Relaxed structures from a DFT study of interstitial Ti at the 90° Shockley partial in Si (Fd-3m)

They can include metastable forms and reference structures, such as a clean host or a free molecule. Learned potentials proposed many of the starting structures, and made any amorphous part.

The defect in the dipole's cell (Si576Ti, charge -2, net moment 2 μB), relaxed in r2SCAN:
577
Lattice="18.8602 -18.9094 0.0129 21.0645 18.9094 -0.0214 0 0 15.3992" pbc="T T T"
Si 19.644 -16.149 0.018
Si 21.832 -15.347 0.019
Si 15.064 -12.998 0.009
Si 21.737 -12.989 0.013
Si 17.286 -12.206 0.013
Si 23.922 -12.159 0.012
Si 10.542 -9.868 0.019
Si 17.252 -9.842 0.01
Si 23.892 -9.817 0.009
Si 19.477 -9.055 0.01
Si 19.505 -6.695 0.011
Si 26.115 -6.694 0.003
Si 8.258 -5.879 0.01
Si 15.059 -5.902 0.004
Si 21.73 -5.902 0.009
Si 28.329 -5.929 0.026
Si 28.368 -3.583 0.036
Si 15.163 -3.539 0.005
Si 21.832 -3.544 0.01
Si 3.678 -2.757 0.019
Si 17.43 -2.76 0.005
Si 24.064 -2.749 0.004
Si 17.743 -0.414 0.014
Si 1.08 0.396 0.029
Si 19.974 0.398 -0.004
Si 20.269 2.745 0.009
Si 7.345 2.792 0.001
Si 13.755 2.887 0.017
Si 22.511 3.547 0.01
Si 36.233 3.549 -0.006
Si 15.966 3.597 0.008
Si 29.35 5.827 0.027
Si 16.023 5.933 0.011
Si 22.624 5.904 0.007
Si 31.586 6.642 -0.003
Si 18.234 6.705 0.005
Si 24.863 6.682 0.009
Si 24.895 9.047 0.005
Si 11.642 9.061 -0.007
Si 18.25 9.052 0.008
Si 13.849 9.821 0.029
Si 20.458 9.847 0.001
Si 27.128 9.827 0.011
Si 20.42 12.202 -0.001
Si 27.105 12.204 -0.002
Si 16.018 12.934 -0.005
Si 22.629 12.995 -0.004
Si 22.534 15.354 -0.007
Si 18.1 16.128 -0.009
Si 3.347 -0.398 0.079
Si 7.633 0.428 0.071
Si 34.031 2.683 0.058
Si 29.3 3.438 0.052
Si 13.822 12.154 0.062
Si 30.585 -2.858 0.165
Si 13.357 0.604 0.262
Si 31.123 -0.614 0.672
Si 11.144 0.613 1.254
Si 33.329 -0.613 1.669
Si 11.72 -3.431 1.804
Si 10.587 2.865 1.758
Si 16.321 -16.148 1.94
Si 18.523 -15.345 1.942
Si 18.418 -12.989 1.936
Si 25.026 -12.958 1.922
Si 13.886 -12.257 1.932
Si 20.626 -12.198 1.935
Si 13.884 -9.866 1.927
Si 20.589 -9.842 1.932
Si 27.183 -9.818 1.908
Si 16.122 -9.066 1.936
Si 29.402 -9.095 1.929
Si 9.422 -9.038 1.942
Si 22.797 -9.04 1.935
Si 29.392 -6.774 1.937
Si 16.157 -6.692 1.939
Si 22.82 -6.69 1.933
Si 9.432 -6.637 1.929
Si 18.4 -5.91 1.937
Si 25.035 -5.905 1.928
Si 11.681 -5.829 1.867
Si 25.119 -3.553 1.93
Si 4.834 -3.534 1.947
Si 18.506 -3.548 1.94
Si 33.738 -2.903 1.935
Si 20.751 -2.75 1.932
Si 14.053 -2.707 1.908
Si 21.04 -0.401 1.916
Si 27.592 -0.424 1.892
Si 23.303 0.397 1.868
Si 37.705 0.401 1.917
Si 16.979 2.749 1.939
Si 23.615 2.743 1.926
Si 4.08 2.763 1.933
Si 32.704 3.39 1.938
Si 19.203 3.543 1.936
Si 25.897 3.498 1.924
Si 6.232 3.609 1.905
Si 12.722 3.724 1.922
Si 32.709 5.804 1.916
Si 19.306 5.897 1.932
Si 25.983 5.872 1.926
Si 12.741 6.033 1.932
Si 14.957 6.733 1.937
Si 21.527 6.697 1.932
Si 8.344 6.769 1.862
Si 28.262 9.03 1.937
Si 14.955 9.061 1.949
Si 21.559 9.056 1.929
Si 17.155 9.842 1.934
Si 23.782 9.847 1.927
Si 17.115 12.184 1.933
Si 23.756 12.212 1.924
Si 19.307 12.985 1.925
Si 25.98 13.009 1.924
Si 19.207 15.336 1.918
Si 21.393 16.142 1.917
Si 21.079 18.502 1.927
Si 31.586 -6.013 2.025
Si 27.337 -2.782 1.962
Si 7.057 -2.704 1.955
Si 14.539 -0.382 2.008
Si 4.48 0.415 1.999
Si 16.754 0.396 1.963
Si 30.359 2.646 2.032
Si 28.238 6.634 1.96
Si 31.562 -3.689 2.098
Si 6.793 -0.337 2.106
Si 29.79 0.339 2.327
Si 11.243 -0.346 3.462
Si 34.241 0.334 3.684
Si 9.477 3.683 3.693
Si 26.084 -9.066 3.84
Si 12.768 -9.033 3.843
Si 12.787 -6.636 3.822
Si 10.661 -2.651 3.752
Si 24.28 -0.402 3.828
Si 36.557 -0.418 3.787
Si 1.102 0.405 3.846
Si 26.495 0.377 3.784
Si 33.973 2.703 3.828
Si 13.697 2.777 3.829
Si 36.2 3.532 3.831
Si 9.453 6.008 3.764
Si 31.597 6.641 3.85
Si 24.875 6.688 3.848
Si 24.912 9.062 3.847
Si 27.147 12.254 3.845
Si 22.62 12.986 3.846
Si 22.517 15.342 3.841
Si 18.1 16.143 3.841
Si 19.649 -16.146 3.866
Si 21.835 -15.341 3.868
Si 15.054 -13.012 3.854
Si 21.734 -12.991 3.859
Si 17.28 -12.216 3.858
Si 23.926 -12.192 3.856
Si 10.54 -9.867 3.86
Si 17.253 -9.852 3.856
Si 23.884 -9.848 3.855
Si 19.477 -9.062 3.856
Si 19.507 -6.703 3.856
Si 26.081 -6.737 3.853
Si 28.297 -6.036 3.858
Si 15.045 -5.875 3.862
Si 21.729 -5.903 3.857
Si 8.32 -5.8 3.861
Si 28.315 -3.727 3.868
Si 34.808 -3.615 3.886
Si 15.123 -3.501 3.87
Si 21.83 -3.549 3.854
Si 8.312 -3.386 3.852
Si 3.654 -2.765 3.862
Si 24.054 -2.755 3.851
Si 17.41 -2.747 3.867
Si 3.335 -0.404 3.869
Si 17.727 -0.402 3.924
Si 13.441 0.419 3.9
Si 19.991 0.394 3.876
Si 20.278 2.744 3.859
Si 26.975 2.704 3.88
Si 7.303 2.894 3.855
Si 15.914 3.547 3.859
Si 22.521 3.543 3.851
Si 29.35 5.826 3.913
Si 16.001 5.9 3.862
Si 22.633 5.904 3.852
Si 18.216 6.683 3.856
Si 11.647 6.771 3.853
Si 18.24 9.033 3.854
Si 11.637 9.091 3.861
Si 13.856 9.813 3.881
Si 20.448 9.836 3.854
Si 27.149 9.863 3.854
Si 13.835 12.136 3.915
Si 20.413 12.192 3.85
Si 16.015 12.952 3.866
Si 30.451 -2.868 4.033
Si 29.307 3.429 3.982
Si 7.709 0.603 4.123
Si 29.892 -0.615 4.537
Si 9.914 0.605 5.123
Si 27.678 -0.608 5.53
Si 10.453 2.85 5.627
Si 11.712 -3.438 5.737
Si 33.398 -0.433 5.719
Si 37.691 0.394 5.706
Si 8.358 6.749 5.714
Si 21.099 18.51 5.743
Si 16.3 -16.155 5.779
Si 18.509 -15.356 5.788
Si 18.412 -12.998 5.785
Si 25.024 -12.943 5.795
Si 13.93 -12.208 5.78
Si 20.621 -12.207 5.785
Si 20.581 -9.852 5.784
Si 13.906 -9.834 5.767
Si 27.19 -9.827 5.761
Si 16.14 -9.053 5.779
Si 22.788 -9.057 5.779
Si 29.396 -9.064 5.796
Si 9.424 -9.039 5.785
Si 16.17 -6.687 5.777
Si 22.803 -6.71 5.783
Si 29.387 -6.741 5.806
Si 9.432 -6.643 5.781
Si 31.593 -6.001 5.848
Si 18.41 -5.909 5.781
Si 25.014 -5.938 5.778
Si 11.677 -5.834 5.761
Si 18.519 -3.553 5.781
Si 25.07 -3.601 5.782
Si 4.818 -3.548 5.778
Si 27.281 -2.891 5.773
Si 20.763 -2.751 5.781
Si 33.692 -2.796 5.789
Si 7.029 -2.706 5.769
Si 14.016 -2.7 5.818
Si 21.06 -0.405 5.794
Si 4.32 0.409 5.82
Si 16.595 0.403 5.847
Si 23.291 0.407 5.777
Si 16.967 2.743 5.787
Si 4.085 2.773 5.779
Si 23.6 2.754 5.783
Si 19.198 3.537 5.78
Si 25.866 3.534 5.783
Si 32.834 3.516 5.779
Si 6.242 3.631 5.798
Si 12.669 3.578 5.755
Si 12.708 5.924 5.764
Si 19.304 5.895 5.78
Si 25.976 5.898 5.782
Si 32.771 5.888 5.772
Si 14.922 6.69 5.787
Si 21.529 6.689 5.777
Si 28.228 6.67 5.81
Si 14.937 9.03 5.803
Si 21.559 9.049 5.776
Si 28.258 9.053 5.785
Si 17.146 9.811 5.78
Si 23.783 9.838 5.773
Si 17.118 12.154 5.776
Si 23.751 12.202 5.768
Si 19.303 12.985 5.773
Si 25.971 12.999 5.767
Si 19.211 15.342 5.767
Si 21.399 16.146 5.767
Si 31.565 -3.677 5.906
Si 6.53 -0.372 5.882
Si 14.275 -0.341 5.946
Si 30.614 2.681 5.893
Si 31.212 0.372 6.185
Si 9.819 -0.372 7.31
Si 26.759 0.336 7.547
Si 10.412 -2.681 7.595
Si 24.44 -0.409 7.644
Si 34.51 0.353 7.608
Si 9.471 3.675 7.587
Si 9.444 5.998 7.641
Si 19.648 -16.149 7.711
Si 21.835 -15.347 7.713
Si 15.072 -12.991 7.708
Si 21.738 -12.99 7.71
Si 17.293 -12.203 7.711
Si 23.922 -12.159 7.71
Si 10.544 -9.858 7.708
Si 17.256 -9.839 7.709
Si 23.892 -9.818 7.708
Si 12.778 -9.053 7.694
Si 19.48 -9.053 7.709
Si 26.1 -9.035 7.686
Si 12.81 -6.671 7.673
Si 19.506 -6.694 7.711
Si 26.114 -6.695 7.703
Si 8.259 -5.878 7.706
Si 15.061 -5.9 7.704
Si 21.731 -5.901 7.709
Si 28.328 -5.929 7.726
Si 28.366 -3.583 7.736
Si 34.8 -3.636 7.688
Si 8.188 -3.506 7.696
Si 15.164 -3.537 7.705
Si 21.834 -3.543 7.711
Si 3.679 -2.757 7.719
Si 17.431 -2.758 7.706
Si 24.065 -2.749 7.704
Si 17.744 -0.413 7.715
Si 36.723 -0.416 7.665
Si 1.081 0.397 7.729
Si 19.975 0.399 7.697
Si 20.27 2.745 7.709
Si 27.015 2.696 7.666
Si 34.038 2.692 7.672
Si 7.345 2.792 7.7
Si 13.754 2.887 7.718
Si 22.512 3.548 7.707
Si 15.965 3.597 7.71
Si 36.238 3.555 7.7
Si 29.36 5.834 7.722
Si 16.023 5.933 7.712
Si 22.627 5.905 7.706
Si 11.65 6.738 7.684
Si 18.234 6.705 7.706
Si 24.867 6.686 7.708
Si 31.596 6.656 7.693
Si 11.641 9.061 7.693
Si 18.251 9.051 7.708
Si 24.897 9.051 7.702
Si 13.848 9.822 7.728
Si 20.458 9.847 7.701
Si 27.129 9.839 7.709
Si 20.421 12.203 7.698
Si 27.104 12.212 7.697
Si 16.016 12.938 7.691
Si 22.63 12.995 7.695
Si 22.534 15.354 7.693
Si 18.099 16.129 7.691
Si 3.348 -0.397 7.779
Si 7.634 0.429 7.77
Si 29.315 3.441 7.752
Si 13.821 12.156 7.761
Si 30.581 -2.851 7.866
Si 13.357 0.604 7.963
Si 31.111 -0.603 8.373
Si 11.143 0.613 8.955
Si 33.317 -0.611 9.365
Si 11.722 -3.429 9.505
Si 10.586 2.865 9.459
Si 16.338 -16.145 9.633
Si 18.536 -15.345 9.635
Si 18.423 -12.989 9.633
Si 25.024 -12.958 9.622
Si 13.911 -12.246 9.636
Si 20.629 -12.198 9.633
Si 13.897 -9.859 9.623
Si 20.589 -9.843 9.631
Si 27.182 -9.818 9.608
Si 16.13 -9.059 9.635
Si 29.401 -9.095 9.628
Si 9.419 -9.031 9.628
Si 22.797 -9.041 9.634
Si 29.39 -6.774 9.637
Si 16.161 -6.687 9.639
Si 22.818 -6.691 9.633
Si 9.434 -6.631 9.626
Si 18.402 -5.906 9.637
Si 25.033 -5.908 9.628
Si 11.684 -5.826 9.566
Si 25.117 -3.557 9.631
Si 4.834 -3.534 9.648
Si 18.508 -3.546 9.641
Si 33.735 -2.901 9.63
Si 14.054 -2.706 9.608
Si 20.752 -2.749 9.632
Si 21.044 -0.401 9.616
Si 27.589 -0.433 9.594
Si 23.306 0.396 9.567
Si 37.706 0.402 9.616
Si 16.981 2.749 9.639
Si 23.62 2.741 9.62
Si 4.079 2.762 9.631
Si 32.785 3.366 9.571
Si 19.205 3.544 9.636
Si 25.902 3.507 9.604
Si 6.231 3.609 9.604
Si 12.721 3.724 9.623
Si 32.746 5.845 9.589
Si 19.308 5.898 9.632
Si 25.995 5.879 9.622
Si 12.74 6.033 9.632
Si 14.956 6.734 9.637
Si 21.53 6.697 9.631
Si 8.343 6.769 9.562
Si 28.261 9.037 9.631
Si 14.954 9.062 9.648
Si 21.561 9.057 9.628
Si 17.155 9.843 9.632
Si 23.784 9.848 9.626
Si 17.115 12.187 9.629
Si 23.756 12.212 9.624
Si 19.307 12.986 9.624
Si 25.98 13.009 9.625
Si 19.207 15.336 9.617
Si 21.393 16.142 9.616
Si 21.078 18.501 9.625
Si 31.584 -6.012 9.724
Si 27.334 -2.787 9.663
Si 7.059 -2.705 9.655
Si 14.541 -0.381 9.708
Si 4.48 0.415 9.699
Si 16.755 0.397 9.663
Si 30.35 2.615 9.715
Si 28.252 6.645 9.651
Si 31.56 -3.688 9.796
Si 6.794 -0.338 9.806
Si 29.778 0.335 10.049
Si 11.243 -0.346 11.163
Si 34.238 0.324 11.378
Si 9.474 3.683 11.394
Si 26.083 -9.065 11.54
Si 12.787 -9.026 11.541
Si 12.793 -6.63 11.522
Si 10.661 -2.651 11.452
Si 24.272 -0.411 11.529
Si 36.558 -0.419 11.485
Si 1.102 0.404 11.545
Si 26.486 0.357 11.486
Si 34.046 2.676 11.531
Si 13.698 2.777 11.528
Si 22.528 3.543 11.548
Si 36.231 3.537 11.522
Si 22.638 5.904 11.55
Si 9.452 6.008 11.464
Si 24.881 6.687 11.546
Si 31.606 6.728 11.535
Si 24.914 9.061 11.546
Si 20.413 12.192 11.549
Si 27.147 12.251 11.546
Si 22.62 12.985 11.546
Si 22.517 15.341 11.541
Si 18.101 16.143 11.539
Si 19.652 -16.146 11.565
Si 21.836 -15.341 11.567
Si 15.07 -13.013 11.551
Si 21.733 -12.991 11.56
Si 17.288 -12.216 11.557
Si 23.925 -12.192 11.557
Si 17.255 -9.852 11.556
Si 10.545 -9.813 11.563
Si 23.884 -9.848 11.555
Si 19.477 -9.063 11.556
Si 19.506 -6.705 11.556
Si 26.081 -6.737 11.553
Si 28.297 -6.034 11.558
Si 15.049 -5.872 11.562
Si 21.727 -5.906 11.557
Si 8.32 -5.804 11.562
Si 28.318 -3.725 11.571
Si 21.826 -3.553 11.554
Si 34.808 -3.615 11.581
Si 15.125 -3.499 11.569
Si 8.313 -3.389 11.553
Si 3.654 -2.766 11.563
Si 24.049 -2.761 11.551
Si 17.411 -2.746 11.566
Si 3.335 -0.405 11.569
Si 17.73 -0.401 11.623
Si 13.441 0.419 11.6
Si 19.993 0.395 11.575
Si 20.284 2.744 11.557
Si 26.927 2.688 11.574
Si 7.3 2.894 11.556
Si 15.915 3.548 11.559
Ti 31.617 4.215 11.581
Si 29.338 5.825 11.599
Si 16.002 5.9 11.561
Si 18.217 6.684 11.555
Si 11.646 6.771 11.553
Si 18.241 9.035 11.553
Si 11.636 9.091 11.561
Si 13.856 9.814 11.58
Si 20.449 9.836 11.553
Si 27.151 9.859 11.553
Si 13.835 12.137 11.613
Si 16.015 12.953 11.563
Si 30.457 -2.867 11.735
Si 29.226 3.381 11.701
Si 7.708 0.603 11.823
Si 29.9 -0.615 12.254
Si 9.914 0.605 12.822
Si 27.682 -0.602 13.238
Si 10.453 2.85 13.326
Si 11.712 -3.438 13.437
Si 33.408 -0.442 13.415
Si 37.691 0.395 13.403
Si 8.357 6.749 13.415
Si 21.098 18.509 13.441
Si 16.307 -16.154 13.477
Si 18.515 -15.358 13.49
Si 18.411 -12.999 13.487
Si 25.023 -12.943 13.495
Si 13.933 -12.223 13.469
Si 20.62 -12.207 13.487
Si 20.58 -9.852 13.485
Si 13.905 -9.845 13.468
Si 27.19 -9.827 13.461
Si 16.138 -9.057 13.479
Si 22.787 -9.057 13.48
Si 29.396 -9.065 13.496
Si 9.415 -9.04 13.501
Si 16.168 -6.691 13.477
Si 22.803 -6.71 13.483
Si 29.388 -6.742 13.505
Si 9.432 -6.642 13.486
Si 31.595 -6.004 13.548
Si 18.408 -5.912 13.48
Si 25.014 -5.937 13.478
Si 11.678 -5.835 13.461
Si 4.819 -3.551 13.479
Si 18.517 -3.555 13.48
Si 25.071 -3.6 13.482
Si 27.282 -2.887 13.474
Si 20.76 -2.753 13.481
Si 33.7 -2.805 13.492
Si 7.028 -2.708 13.469
Si 14.016 -2.7 13.518
Si 21.058 -0.408 13.493
Si 4.32 0.409 13.52
Si 16.596 0.403 13.546
Si 23.287 0.404 13.477
Si 16.97 2.743 13.485
Si 23.597 2.75 13.485
Si 4.082 2.774 13.481
Si 32.903 3.448 13.536
Si 19.201 3.538 13.478
Si 25.86 3.536 13.494
Si 6.239 3.631 13.499
Si 12.668 3.578 13.455
Si 12.709 5.925 13.463
Si 19.306 5.895 13.478
Si 25.974 5.897 13.483
Si 32.774 5.889 13.492
Si 14.923 6.69 13.486
Si 21.531 6.689 13.475
Si 28.229 6.653 13.509
Si 14.938 9.031 13.502
Si 21.56 9.048 13.475
Si 28.256 9.04 13.483
Si 17.146 9.812 13.479
Si 23.784 9.835 13.473
Si 17.117 12.155 13.475
Si 23.751 12.2 13.468
Si 19.303 12.984 13.472
Si 25.972 12.994 13.469
Si 19.21 15.341 13.466
Si 21.399 16.146 13.466
Si 31.571 -3.682 13.605
Si 6.529 -0.373 13.582
Si 14.276 -0.341 13.645
Si 30.577 2.653 13.616
Si 31.231 0.374 13.893
Si 9.819 -0.373 15.009
Si 26.751 0.338 15.248
Si 10.412 -2.682 15.294
Si 24.436 -0.409 15.345
Si 34.514 0.349 15.306
Si 9.471 3.675 15.286
Si 9.445 5.998 15.341
Si 12.775 -9.059 15.393
Si 26.1 -9.035 15.386
Si 12.808 -6.675 15.372
Si 34.803 -3.642 15.392
Si 8.187 -3.507 15.397
Si 36.727 -0.417 15.364
Si 27.003 2.696 15.38
Si 11.65 6.737 15.383
